Relaxed crystal structures

Rb2MnOF4 (P4/mmm), relaxed in r2SCAN+U:
{"group": "P4/mmm", "cell": {"a": 6.215, "c": 3.653}, "sites": [["Rb", "2e", 0, 0.5, 0.5], ["Mn", "1a", 0, 0, 0], ["O", "1b", 0, 0, 0.5], ["F", "4j", 0.2117, 0.2117, 0]]}

Rb3Mn3O2F8 (Amm2), relaxed in r2SCAN+U:
{"group": "Amm2", "cell": {"a": 4.184, "b": 4.17, "c": 26.795}, "sites": [["Rb", "2b", 0.5, 0, 0.5717], ["Rb", "2b", 0.5, 0, 0.429], ["Rb", "2b", 0.5, 0, 0.7325], ["Mn", "2a", 0, 0, 0.0006], ["Mn", "2a", 0, 0, 0.1374], ["Mn", "2a", 0, 0, 0.8645], ["O", "2a", 0, 0, 0.0703], ["O", "2a", 0, 0, 0.9328], ["F", "2a", 0, 0, 0.2058], ["F", "2a", 0, 0, 0.797], ["F", "2b", 0.5, 0, 0.0015], ["F", "2b", 0.5, 0, 0.1427], ["F", "2b", 0.5, 0, 0.8611], ["F", "2a", 0, 0, 0.5015], ["F", "2a", 0, 0, 0.6423], ["F", "2a", 0, 0, 0.3625]]}

Rb2Mn4O3F9 (R3), relaxed in r2SCAN+U:
{"group": "R3", "cell": {"a": 7.362, "c": 16.844}, "sites": [["Rb", "3a", 0, 0, 0.37], ["Rb", "3a", 0, 0, 0.6424], ["Mn", "3a", 0, 0, 0.017], ["Mn", "9b", 0.8375, 0.1656, 0.1675], ["O", "9b", 0.9033, 0.149, 0.0652], ["F", "9b", 0.0993, 0.8585, 0.9408], ["F", "9b", 0.1455, 0.8865, 0.206], ["F", "9b", 0.8499, 0.1128, 0.805]]}

MnOF2 (C2/c), relaxed in r2SCAN+U:
{"group": "I2/a", "cell": {"a": 6.802, "b": 4.978, "c": 5.277, "beta": 94.59}, "sites": [["Mn", "4a", 0, 0, 0], ["O", "4e", 0.25, 0.1335, 0], ["F", "8f", 0.9313, 0.3095, 0.19]]}

MnOF2 (Cc), relaxed in r2SCAN+U:
{"group": "Ia", "cell": {"a": 7.07, "b": 4.753, "c": 5.002, "beta": 94.79}, "sites": [["Mn", "4a", 0, 0.0245, 0], ["F", "4a", 0.2544, 0.1338, 0.0065], ["O", "4a", 0.9405, 0.321, 0.1852], ["F", "4a", 0.0682, 0.6847, 0.8204]]}

Rb2Mn2HF5 (Cm), relaxed in r2SCAN+U:
{"group": "Cm", "cell": {"a": 8.374, "b": 8.575, "c": 8.37, "beta": 89.97}, "sites": [["Rb", "4b", 0.25, 0.2561, 0.25], ["Rb", "4b", 0.2504, 0.2561, 0.749], ["Mn", "2a", 0.011, 0, 0.0083], ["Mn", "2a", 0.4874, 0, -0.0001], ["Mn", "2a", 0.0021, 0, 0.4888], ["Mn", "2a", 0.4993, 0, 0.4998], ["H", "2a", 0.2494, 0, 0.0019], ["H", "2a", 0.0042, 0, 0.2488], ["F", "2a", 0.7502, 0, 0.0018], ["F", "2a", 0.2504, 0, 0.4994], ["F", "2a", 0.751, 0, 0.4983], ["F", "2a", 0.0022, 0, 0.7495], ["F", "2a", 0.4994, 0, 0.2494], ["F", "2a", 0.4997, 0, 0.7503], ["F", "4b", -0.0003, 0.2499, 0.0008], ["F", "4b", 0.0005, 0.2498, 0.498]]}

Rb3Mn2Pd2F12 (Pmm2), relaxed in r2SCAN+U:
{"group": "Pmm2", "cell": {"a": 5.971, "b": 5.979, "c": 8.302}, "sites": [["Rb", "1b", 0, 0.5, 0.255], ["Rb", "1b", 0, 0.5, 0.7474], ["Rb", "1c", 0.5, 0, 0.7427], ["Mn", "1a", 0, 0, 0.0025], ["Mn", "1d", 0.5, 0.5, 0.0048], ["Pd", "1a", 0, 0, 0.496], ["Pd", "1d", 0.5, 0.5, 0.498], ["F", "4i", 0.238, 0.2494, 0.9939], ["F", "4i", 0.2423, 0.255, 0.5065], ["F", "1a", 0, 0, 0.2279], ["F", "1a", 0, 0, 0.7721], ["F", "1d", 0.5, 0.5, 0.2398], ["F", "1d", 0.5, 0.5, 0.7631]]}

Rb3Mn2Pd2F12 (Pmm2), relaxed in r2SCAN+U:
{"group": "Pmm2", "cell": {"a": 4.249, "b": 5.939, "c": 11.647}, "sites": [["Rb", "1d", 0.5, 0.5, 0.005], ["Rb", "1d", 0.5, 0.5, 0.4985], ["Rb", "1c", 0.5, 0, 0.7539], ["Mn", "1a", 0, 0, 0.0206], ["Mn", "1b", 0, 0.5, 0.2505], ["Pd", "1a", 0, 0, 0.4897], ["Pd", "1b", 0, 0.5, 0.7566], ["F", "2g", 0, 0.2757, 0.1334], ["F", "2g", 0, 0.2798, 0.3675], ["F", "2g", 0, 0.2477, 0.6232], ["F", "2g", 0, 0.2401, 0.889], ["F", "1c", 0.5, 0, 1.0105], ["F", "1d", 0.5, 0.5, 0.2495], ["F", "1c", 0.5, 0, 0.4988], ["F", "1d", 0.5, 0.5, 0.7548]]}

Rb3Mn2Pd2F12 (Cm), relaxed in r2SCAN+U:
{"group": "Cm", "cell": {"a": 10.318, "b": 5.897, "c": 10.338, "beta": 110.36}, "sites": [["Rb", "2a", 0.367, 0, 0.117], ["Rb", "2a", 0.1216, 0, 0.3788], ["Rb", "2a", 0.8794, 0, 0.6286], ["Mn", "2a", -0.0023, 0, -0.0028], ["Mn", "2a", 0.7397, 0, 0.2345], ["Pd", "2a", 0.4968, 0, 0.4951], ["Pd", "2a", 0.2543, 0, 0.7558], ["F", "2a", 0.873, 0, 0.1263], ["F", "2a", 0.6186, 0, 0.3559], ["F", "2a", 0.371, 0, 0.6229], ["F", "2a", 0.1265, 0, 0.8815], ["F", "4b", 0.1115, 0.2305, 0.1185], ["F", "4b", 0.8617, 0.2446, 0.3625], ["F", "4b", 0.6282, 0.2557, 0.619], ["F", "4b", 0.3852, 0.2697, 0.8863]]}

Rb3Mn2Pd2F12 (Cmmm), relaxed in r2SCAN+U:
{"group": "Cmmm", "cell": {"a": 11.703, "b": 11.846, "c": 4.267}, "sites": [["Rb", "2a", 0, 0, 0], ["Rb", "4e", 0.25, 0.25, 0], ["Mn", "4j", 0, 0.2517, 0.5], ["Pd", "4h", 0.256, 0, 0.5], ["F", "4g", 0.2463, 0, 0], ["F", "4i", 0, 0.2406, 0], ["F", "8q", 0.1167, 0.1317, 0.5], ["F", "8q", 0.1223, 0.3593, 0.5]]}
